Relaxed point defects in GeSi2O6 (P42/mnm)

Each is one defect in a periodic cell, named by the atoms that it adds and removes. Nearby atoms may have rearranged, and its site needn't be the most stable one. Unless it was free, the lattice is the bulk crystal's, which may come from another functional.

Ge in place of one O atom (Ge13O71Si24, charge +3, atomic moments summing to 0.8 μB), loosely relaxed in r2SCAN+rVV10:
108
Lattice="-4.2495 8.499 0 -4.2495 -4.2495 -8.2053 -4.2495 -4.2495 8.2053" pbc="T T T"
Si -6.417 -1.985 -6.751
Si -6.361 2.056 -6.787
O -7.598 3.403 -6.73
O -5.148 -3.286 -6.58
O -9.754 2.974 -5.558
O -5.547 -1.191 -5.495
O -7.22 1.257 -5.518
O -7.181 5.545 -5.538
Si -8.473 4.25 -5.435
O -5.014 -3.44 -4.091
Ge -6.362 -2.116 -4.077
O -7.708 -0.787 -4.097
O -3.442 -0.78 -4.094
O -9.29 0.796 -4.098
O -5.026 0.803 -4.092
Ge -6.364 2.12 -4.089
O -7.684 3.47 -4.097
Si -8.487 -4.232 -2.76
Si -4.264 4.252 -2.754
O -7.21 -2.986 -2.663
O -2.974 -2.971 -2.676
O -9.754 -1.299 -2.68
O -5.513 -1.274 -2.652
Si -8.488 -0.015 -2.746
Si -4.238 0.021 -2.732
O -7.213 1.275 -2.658
O -3 1.338 -2.696
O -9.738 3.008 -2.723
O -5.522 2.982 -2.67
Si -8.473 4.27 -2.736
Si -6.286 -6.275 -1.478
O -7.646 -5.145 -1.422
O -9.319 -3.397 -1.418
O -5.097 -3.422 -1.424
Si -6.361 -2.144 -1.371
O -7.651 -0.86 -1.428
O -3.373 -0.834 -1.424
O -9.34 0.86 -1.416
O -5.064 0.866 -1.413
Si -6.353 2.145 -1.373
O -7.66 3.395 -1.428
O -3.421 3.424 -1.413
O -5.103 5.107 -1.441
Si -6.403 6.325 -1.391
O -9.832 -5.579 -0.002
O -5.651 -5.64 -0.002
Ge -8.469 -4.252 -0.002
O -7.152 -2.93 -0.002
O -5.591 -1.352 -0.002
O -9.91 -1.222 -0.002
Ge -8.372 0.029 -0.002
Ge -4.294 -0.04 -0.002
Ge -11.353 0.186 -0.002
Ge -0.993 0.284 -0.002
O -2.752 1.235 -0.002
O -7.125 1.356 -0.002
O -5.577 2.94 -0.002
Ge -8.486 4.248 -0.002
Ge -4.279 4.294 -0.002
O -7.179 5.565 -0.002
O -2.887 5.589 -0.002
O -5.615 7.078 -0.002
O -7.646 -5.145 1.418
O -9.319 -3.397 1.414
O -5.097 -3.422 1.42
Si -6.361 -2.144 1.367
O -7.652 -0.86 1.424
O -3.373 -0.834 1.42
O -9.34 0.86 1.411
O -5.063 0.866 1.41
Si -6.353 2.145 1.369
O -7.66 3.395 1.424
O -3.421 3.424 1.409
O -5.103 5.107 1.437
Si -6.402 6.325 1.388
Si -6.286 -6.275 1.474
O -5.513 -1.274 2.648
O -7.209 -2.986 2.659
O -2.974 -2.971 2.672
O -9.754 -1.299 2.676
Si -8.488 -0.015 2.742
Si -4.238 0.021 2.728
O -7.213 1.275 2.654
O -3 1.338 2.692
O -9.738 3.008 2.719
O -5.522 2.982 2.666
Si -8.473 4.27 2.732
Si -8.486 -4.232 2.756
Si -4.264 4.252 2.75
O -5.014 -3.44 4.087
Ge -6.362 -2.116 4.073
O -7.709 -0.787 4.093
O -3.441 -0.78 4.09
O -9.289 0.796 4.094
O -5.026 0.803 4.087
Ge -10.607 2.14 4.13
Ge -6.364 2.12 4.085
O -7.684 3.47 4.093
Ge -6.357 6.39 4.072
Si -8.473 4.25 5.43
O -5.547 -1.191 5.491
O -7.22 1.257 5.514
O -7.181 5.545 5.534
O -9.754 2.974 5.554
O -5.148 -3.286 6.576
Si -6.416 -1.985 6.747
O -7.598 3.404 6.726
Si -6.361 2.056 6.782

Ge in place of one O atom (Ge13O71Si24, charge +1, atomic moments summing to 0.7 μB), loosely relaxed in r2SCAN+rVV10:
108
Lattice="-4.2495 8.499 0 -4.2495 -4.2495 -8.2053 -4.2495 -4.2495 8.2053" pbc="T T T"
Si -6.374 2.124 -6.807
Si -6.417 -2.021 -6.75
O -7.58 3.426 -6.704
O -5.247 -3.334 -6.513
O -9.756 2.949 -5.552
O -5.554 -1.2 -5.493
Si -8.495 0.014 -5.458
O -7.21 1.271 -5.529
O -7.207 5.536 -5.459
Si -8.474 4.246 -5.437
O -5.035 -3.467 -4.07
Ge -6.361 -2.127 -4.078
O -7.688 -0.777 -4.098
O -3.444 -0.771 -4.093
O -9.268 0.798 -4.104
O -5.035 0.796 -4.105
Ge -6.353 2.131 -4.099
O -7.698 3.451 -4.082
Ge -6.361 6.384 -4.072
Si -8.493 -4.234 -2.745
O -7.215 -2.98 -2.661
O -9.729 -1.291 -2.688
O -5.508 -1.279 -2.658
Si -8.459 -0.008 -2.745
Si -4.246 0.02 -2.742
O -7.174 1.271 -2.671
O -3.053 1.359 -2.714
O -9.759 2.985 -2.702
O -5.505 2.987 -2.67
Si -8.488 4.248 -2.727
O -7.226 5.517 -2.664
O -9.253 0.86 -1.457
Si -10.566 2.145 -1.456
O -7.662 -5.128 -1.434
O -9.334 -3.387 -1.414
O -5.097 -3.422 -1.427
Si -6.358 -2.145 -1.368
O -7.621 -0.866 -1.425
O -3.381 -0.835 -1.436
O -5.066 0.859 -1.413
Si -6.347 2.141 -1.374
O -7.651 3.386 -1.43
O -3.407 3.428 -1.411
O -5.099 5.106 -1.435
Si -6.406 6.328 -1.384
O -9.826 -5.607 -0.002
O -5.618 -5.618 -0.002
Ge -8.48 -4.252 -0.002
O -7.146 -2.933 -0.002
O -5.569 -1.36 -0.002
O -1.398 -1.397 -0.002
O -9.888 -1.219 -0.002
Ge -8.398 0.019 -0.002
Ge -4.272 -0.035 -0.002
Ge -0.871 0.297 -0.002
Ge -11.459 0.472 -0.002
O -2.774 1.243 -0.002
O -7.114 1.347 -0.002
O -5.567 2.937 -0.002
Ge -8.509 4.219 -0.002
Ge -4.261 4.302 -0.002
O -7.189 5.553 -0.002
O -2.899 5.615 -0.002
O -7.662 -5.129 1.429
O -9.334 -3.387 1.41
O -5.097 -3.422 1.423
Si -6.358 -2.145 1.364
O -7.621 -0.866 1.421
O -3.381 -0.835 1.433
O -5.066 0.859 1.409
Si -6.347 2.141 1.37
O -7.652 3.386 1.426
O -3.407 3.428 1.407
O -5.099 5.106 1.431
Si -6.405 6.328 1.38
O -9.253 0.86 1.453
Si -10.566 2.145 1.452
Si -8.493 -4.234 2.741
O -7.215 -2.98 2.657
O -9.729 -1.291 2.684
O -5.508 -1.279 2.654
Si -8.459 -0.008 2.741
Si -4.245 0.02 2.738
O -7.174 1.271 2.667
O -3.053 1.359 2.71
O -9.759 2.985 2.698
O -5.505 2.987 2.665
Si -8.488 4.248 2.723
O -7.226 5.517 2.66
O -5.036 -3.467 4.066
Ge -6.361 -2.126 4.074
O -7.688 -0.777 4.094
O -3.444 -0.771 4.089
O -9.268 0.798 4.1
O -5.035 0.796 4.101
Ge -6.353 2.131 4.095
O -7.698 3.452 4.078
Ge -6.36 6.384 4.068
Si -8.474 4.246 5.433
O -5.554 -1.2 5.49
Si -8.495 0.014 5.455
O -7.21 1.271 5.524
O -9.756 2.949 5.548
O -7.207 5.537 5.454
O -5.247 -3.334 6.508
Si -6.417 -2.021 6.746
O -7.58 3.426 6.7
Si -6.373 2.124 6.803

Ge in place of one O atom (Ge13O71Si24, charge -1, atomic moments summing to 0.7 μB), loosely relaxed in r2SCAN+rVV10:
108
Lattice="-4.2495 8.499 0 -4.2495 -4.2495 -8.2053 -4.2495 -4.2495 8.2053" pbc="T T T"
Si -6.364 -2.152 -6.817
Si -6.359 2.109 -6.81
O -5.211 -3.436 -6.615
O -7.675 3.279 -6.627
O -5.526 -1.242 -5.529
Si -8.49 0.002 -5.474
O -7.189 1.232 -5.511
O -9.803 2.945 -5.539
Si -4.272 -4.221 -5.44
O -7.217 5.526 -5.407
O -5.063 -3.46 -4.065
Ge -6.363 -2.097 -4.108
Ge -2.14 -2.121 -4.057
O -7.702 -0.774 -4.105
O -3.458 -0.752 -4.086
O -9.28 0.791 -4.119
O -5.054 0.808 -4.094
Ge -6.386 2.143 -4.097
O -7.725 3.461 -4.083
Si -8.505 -4.189 -2.753
Si -4.256 -4.244 -2.726
O -7.244 -2.89 -2.697
O -9.758 -1.28 -2.689
O -5.516 -1.252 -2.669
Si -8.481 -0.003 -2.75
Si -4.251 0.027 -2.733
O -7.211 1.282 -2.673
O -3.033 1.331 -2.693
O -9.743 2.974 -2.728
O -5.524 2.98 -2.669
O -3.003 -2.981 -2.648
O -7.593 -4.915 -1.52
O -9.301 0.846 -1.468
Si -10.536 2.145 -1.487
O -9.357 -3.37 -1.415
O -5.119 -3.399 -1.44
Si -2.174 -2.157 -1.384
Si -6.374 -2.105 -1.374
O -7.642 -0.832 -1.424
O -3.403 -0.836 -1.429
O -5.102 0.859 -1.422
Si -6.379 2.136 -1.37
O -7.646 3.411 -1.44
O -3.404 3.407 -1.425
O -5.105 5.097 -1.426
Ge -7.64 -7 0
O -9.863 -5.561 0
Ge -4.267 -4.25 0
Ge -8.46 -4.242 0
O -7.166 -2.871 0
O -2.957 -2.928 0
O -1.41 -1.411 0
O -9.877 -1.293 0
O -5.569 -1.329 0
Ge -8.503 0.013 0
Ge -4.248 0.013 0
O -2.908 1.335 0
O -7.169 1.35 0
O -9.758 2.926 0
O -5.593 2.922 0
Ge -4.245 4.238 0
O -2.943 5.622 0
Ge -4.22 8.093 0
O -9.357 -3.37 1.414
O -5.119 -3.399 1.44
Si -2.174 -2.157 1.384
Si -6.374 -2.105 1.374
O -7.642 -0.832 1.423
O -3.403 -0.836 1.429
O -5.102 0.859 1.421
Si -6.378 2.135 1.37
O -7.646 3.411 1.44
O -3.404 3.407 1.425
O -5.105 5.097 1.426
O -7.593 -4.915 1.519
O -9.301 0.846 1.468
Si -10.536 2.145 1.486
O -3.003 -2.981 2.647
Si -4.256 -4.244 2.726
O -7.244 -2.89 2.697
O -9.758 -1.28 2.688
O -5.516 -1.252 2.669
Si -8.481 -0.003 2.75
Si -4.251 0.027 2.732
O -7.211 1.283 2.673
O -3.033 1.331 2.693
O -9.743 2.974 2.728
O -5.524 2.981 2.669
Si -8.505 -4.189 2.753
O -5.063 -3.46 4.065
Ge -6.363 -2.097 4.107
Ge -2.14 -2.121 4.057
O -7.702 -0.774 4.105
O -3.458 -0.752 4.086
O -9.28 0.791 4.119
O -5.054 0.808 4.094
Ge -6.386 2.143 4.096
O -7.725 3.461 4.083
Si -4.272 -4.221 5.44
O -7.217 5.526 5.407
O -5.526 -1.242 5.529
Si -8.49 0.002 5.473
O -7.189 1.232 5.511
O -9.803 2.944 5.539
O -5.211 -3.436 6.614
O -7.675 3.28 6.627
Si -6.363 -2.151 6.817
Si -6.359 2.109 6.81

Ge in place of one O atom (Ge13O71Si24, charge -3, atomic moments summing to 0.8 μB), loosely relaxed in r2SCAN+rVV10:
108
Lattice="-4.2495 8.499 0 -4.2495 -4.2495 -8.2053 -4.2495 -4.2495 8.2053" pbc="T T T"
O -5.299 -3.384 -6.982
O -7.74 3.272 -6.81
O -5.593 -0.937 -5.896
O -7.225 1.274 -5.554
O -9.851 2.838 -5.551
Ge -3.638 -2.688 -5.496
Si -8.491 -0.019 -5.453
Si -8.571 3.82 -5.283
Ge -5.993 -2.185 -4.191
O -7.739 -0.749 -4.109
O -3.405 -0.543 -4.089
O -9.329 0.803 -4.104
O -5.058 0.827 -4.115
Ge -6.342 2.067 -4.088
Ge -6.336 6.34 -4.058
O -7.715 3.231 -3.954
O -5.243 -3.981 -3.901
Si -8.477 -0.019 -2.753
Si -8.421 -4.167 -2.74
O -9.802 -1.258 -2.676
Si -4.228 0.039 -2.727
O -2.981 1.364 -2.674
O -5.526 2.978 -2.661
O -7.208 -2.934 -2.641
O -7.192 1.232 -2.631
O -9.785 2.793 -2.569
Si -8.522 4.142 -2.623
O -5.423 -1.213 -2.501
O -7.287 5.458 -2.518
O -9.346 -3.342 -1.459
O -3.408 3.448 -1.453
O -7.648 -5.073 -1.436
O -5.139 -3.472 -1.376
Si -6.364 -2.094 -1.396
Si -2.169 -2.146 -1.354
O -7.658 -0.844 -1.426
O -3.327 -0.782 -1.409
O -9.352 0.796 -1.422
O -5.069 0.899 -1.421
Si -10.665 2.061 -1.355
Si -6.363 2.105 -1.358
O -7.663 3.332 -1.364
O -5.105 5.099 -1.435
O -9.858 -5.504 -0.098
O -11.434 1.309 -0.073
O -2.992 1.444 -0.068
Ge -4.272 -4.262 0.03
Ge -8.512 -4.164 -0.038
O -2.951 -2.933 0.018
O -7.15 -2.825 -0.026
O -9.894 -1.278 -0.019
O -5.551 -1.3 0.014
Ge -8.502 -0.007 -0.005
Ge -4.223 0.033 -0.005
Ge -0.054 0.017 0.013
O -7.15 1.319 0.014
O -9.814 2.875 -0.015
O -5.598 2.919 -0.007
Ge -4.273 4.269 -0.012
O -2.903 5.564 -0.025
O -5.6 7.106 -0.003
Si -6.308 -6.303 1.345
O -7.56 -4.838 1.334
Si -10.639 -2.106 1.349
Si -2.158 2.204 1.302
Si -6.421 6.323 1.347
O -5.098 -3.377 1.428
O -9.277 -3.175 1.363
Si -6.353 -2.081 1.355
O -7.65 -0.823 1.432
O -3.387 -0.847 1.416
O -9.329 0.851 1.437
O -5.102 0.863 1.418
Si -6.368 2.126 1.367
O -7.622 3.414 1.424
O -3.49 3.406 1.392
O -5.136 5.08 1.428
O -2.983 1.309 2.578
O -9.68 3.029 2.637
Si -4.256 -4.251 2.741
Si -8.497 -4.147 2.672
O -3.023 -2.988 2.684
O -7.206 -2.876 2.662
O -9.827 -1.218 2.688
O -5.486 -1.239 2.666
Si -8.495 0.005 2.738
Si -4.187 0.07 2.717
O -7.211 1.283 2.674
O -5.546 2.977 2.673
O -5.052 -3.463 4.11
Ge -6.338 -2.091 4.093
O -7.688 -0.79 4.094
O -3.437 -0.77 4.098
O -9.204 0.783 4.128
O -5.007 0.819 4.093
Ge -6.363 2.129 4.103
O -7.717 3.458 4.119
Ge -2.189 -2.166 4.156
Si -4.293 -4.27 5.48
O -3.038 -3.01 5.545
O -5.5 -1.234 5.51
Si -8.486 -0.007 5.47
O -7.215 1.287 5.528
O -9.784 2.941 5.553
O -5.146 -3.415 6.744
Si -6.371 -2.076 6.8
Si -6.397 2.15 6.828
O -7.701 3.385 6.78
